Relaxed structures from a DFT study of Cu on Ta's site at the 1/2⟨111⟩ screw dislocation in Ta (Im-3m)

They can include metastable forms and reference structures, such as a clean host or a free molecule. Learned potentials proposed many of the starting structures, and made any amorphous part.

The defect in the perfect supercell (CuTa215), relaxed in PBEsol with the first 36 atoms held:
216
Lattice="21.4369 0 -0.9474 12.0583 20.8855 0 0 0 8.5265" pbc="T T T"
Ta 8.039 9.283 0
Ta 12.058 11.603 0
Ta 24.117 13.924 0
Ta 20.097 16.244 0
Ta 10.719 9.283 0.947
Ta 6.699 11.603 0.947
Ta 18.757 13.924 0.947
Ta 22.777 16.244 0.947
Ta 9.379 6.962 1.895
Ta 9.379 11.603 1.895
Ta 21.437 13.924 1.895
Ta 21.437 18.565 1.895
Ta 8.039 9.283 2.842
Ta 12.058 11.603 2.842
Ta 24.117 13.924 2.842
Ta 20.097 16.244 2.842
Ta 10.719 9.283 3.79
Ta 6.699 11.603 3.79
Ta 18.757 13.924 3.79
Ta 22.777 16.244 3.79
Ta 9.379 6.962 4.737
Ta 9.379 11.603 4.737
Ta 21.437 13.924 4.737
Ta 21.437 18.565 4.737
Ta 8.039 9.283 5.684
Ta 12.058 11.603 5.684
Ta 24.117 13.924 5.684
Ta 20.097 16.244 5.684
Ta 10.719 9.283 6.632
Ta 6.699 11.603 6.632
Ta 18.757 13.924 6.632
Ta 22.777 16.244 6.632
Ta 9.379 6.962 7.579
Ta 9.379 11.603 7.579
Ta 21.437 13.924 7.579
Ta 21.437 18.565 7.579
Ta 21.43 0.018 -0.945
Ta 8.037 0.001 -0.001
Ta 16.093 0.009 0
Ta 4.002 2.32 0.002
Ta 12.065 2.321 0.004
Cu 20.097 2.32 0
Ta 8.037 4.641 -0.001
Ta 16.092 4.633 0
Ta 24.102 4.632 0
Ta 20.098 6.941 0
Ta 4.016 6.956 0.001
Ta 12.06 6.962 0.001
Ta 16.081 9.278 -0.004
Ta 24.114 9.277 0.003
Ta 20.098 11.599 0
Ta 8.04 13.926 0
Ta 16.077 13.923 -0.001
Ta 28.139 16.25 -0.003
Ta 12.056 16.251 0.001
Ta 16.074 18.57 0.001
Ta 24.119 18.566 0
Ta 32.155 18.585 0
Ta 2.666 0.009 0.948
Ta 10.72 0 0.948
Ta 18.761 0.017 0.949
Ta 6.692 2.321 0.943
Ta 14.756 2.322 0.945
Ta 22.759 2.318 0.945
Ta 10.72 4.641 0.948
Ta 18.765 4.623 0.944
Ta 22.768 6.946 0.944
Ta 6.697 6.961 0.947
Ta 14.742 6.957 0.946
Ta 18.76 9.276 0.946
Ta 14.738 11.604 0.948
Ta 22.776 11.601 0.948
Ta 10.717 13.928 0.948
Ta 26.796 13.923 0.948
Ta 30.817 16.251 0.947
Ta 18.756 18.565 0.947
Ta 26.8 18.571 0.946
Ta 14.735 16.249 0.951
Ta 5.354 0 1.893
Ta 13.404 0.004 1.896
Ta 9.379 2.32 1.895
Ta 17.414 2.32 1.905
Ta 5.353 4.64 1.893
Ta 13.403 4.639 1.896
Ta 21.437 4.642 1.896
Ta 17.424 6.953 1.89
Ta 25.45 6.957 1.895
Ta 5.357 9.28 1.895
Ta 13.4 9.282 1.893
Ta 21.437 9.274 1.894
Ta 17.416 11.602 1.893
Ta 25.455 11.601 1.895
Ta 13.396 13.926 1.896
Ta 17.415 16.247 1.896
Ta 25.458 16.244 1.893
Ta 13.389 18.581 1.89
Ta 29.48 18.573 1.891
Ta 8.038 0.001 2.841
Ta 16.093 0.005 2.837
Ta 4.01 2.319 2.835
Ta 12.06 2.321 2.844
Ta 20.099 2.321 2.827
Ta 8.038 4.639 2.841
Ta 16.092 4.636 2.838
Ta 24.103 4.629 2.837
Ta 20.095 6.945 2.838
Ta 12.061 6.962 2.842
Ta 16.082 9.276 2.841
Ta 24.115 9.28 2.845
Ta 20.096 11.6 2.841
Ta 8.038 13.925 2.841
Ta 16.076 13.926 2.842
Ta 12.057 16.253 2.843
Ta 28.14 16.252 2.841
Ta 16.072 18.569 2.842
Ta 24.12 18.566 2.841
Ta 32.15 18.582 2.839
Ta 12.057 20.881 2.849
Ta 2.667 0.011 3.784
Ta 10.719 0 3.79
Ta 18.765 0.017 3.791
Ta 6.692 2.321 3.789
Ta 14.736 2.319 3.8
Ta 22.759 2.319 3.788
Ta 10.718 4.641 3.789
Ta 18.767 4.626 3.788
Ta 6.697 6.96 3.79
Ta 14.741 6.957 3.789
Ta 22.778 6.964 3.798
Ta 18.761 9.277 3.786
Ta 14.738 11.604 3.789
Ta 22.776 11.602 3.79
Ta 10.717 13.928 3.789
Ta 26.798 13.926 3.788
Ta 14.737 16.247 3.792
Ta 30.817 16.251 3.789
Ta 18.755 18.566 3.789
Ta 26.799 18.57 3.789
Ta 5.354 0 4.735
Ta 13.405 0.001 4.74
Ta 21.428 0.015 4.738
Ta 9.379 2.321 4.737
Ta 17.435 2.322 4.738
Ta 5.353 4.64 4.734
Ta 13.404 4.641 4.739
Ta 21.43 4.625 4.736
Ta 17.417 6.964 4.727
Ta 5.359 9.281 4.737
Ta 13.398 9.282 4.737
Ta 21.436 9.276 4.738
Ta 17.419 11.6 4.736
Ta 25.455 11.601 4.739
Ta 13.397 13.927 4.738
Ta 17.417 16.245 4.737
Ta 25.457 16.246 4.736
Ta 13.399 18.563 4.747
Ta 29.475 18.563 4.728
Ta 8.04 0 5.684
Ta 16.091 0.012 5.69
Ta 4.022 2.322 5.674
Ta 12.066 2.321 5.685
Ta 20.096 2.32 5.699
Ta 8.039 4.641 5.684
Ta 16.091 4.631 5.69
Ta 24.101 4.637 5.689
Ta 20.103 6.946 5.687
Ta 4.017 6.957 5.685
Ta 12.061 6.961 5.684
Ta 16.079 9.28 5.681
Ta 24.113 9.275 5.685
Ta 20.098 11.599 5.685
Ta 8.04 13.925 5.684
Ta 16.077 13.923 5.685
Ta 28.137 16.247 5.682
Ta 12.055 16.25 5.688
Ta 16.076 18.57 5.685
Ta 24.119 18.567 5.684
Ta 32.158 18.582 5.689
Ta 2.666 0.005 6.636
Ta 10.719 0.002 6.633
Ta 18.757 -0.001 6.631
Ta 6.698 2.32 6.629
Ta 14.748 2.322 6.638
Ta 10.72 4.641 6.633
Ta 18.759 4.646 6.624
Ta 6.696 6.961 6.632
Ta 14.744 6.958 6.632
Ta 22.773 6.954 6.636
Ta 18.759 9.274 6.631
Ta 14.74 11.601 6.632
Ta 22.778 11.602 6.633
Ta 10.719 13.927 6.632
Ta 26.797 13.926 6.631
Ta 14.734 16.252 6.633
Ta 30.816 16.253 6.632
Ta 18.755 18.565 6.632
Ta 26.803 18.57 6.631
Ta 5.354 0.002 7.578
Ta 13.405 0.002 7.581
Ta 1.344 2.322 7.569
Ta 9.379 2.321 7.579
Ta 17.436 2.324 7.582
Ta 5.353 4.638 7.578
Ta 13.403 4.641 7.581
Ta 21.433 4.624 7.578
Ta 17.427 6.947 7.584
Ta 5.358 9.283 7.581
Ta 13.401 9.28 7.578
Ta 21.436 9.276 7.579
Ta 17.419 11.601 7.578
Ta 25.457 11.603 7.578
Ta 13.399 13.925 7.581
Ta 17.416 16.245 7.581
Ta 25.459 16.247 7.578
Ta 13.392 18.574 7.584
Ta 29.484 18.581 7.583
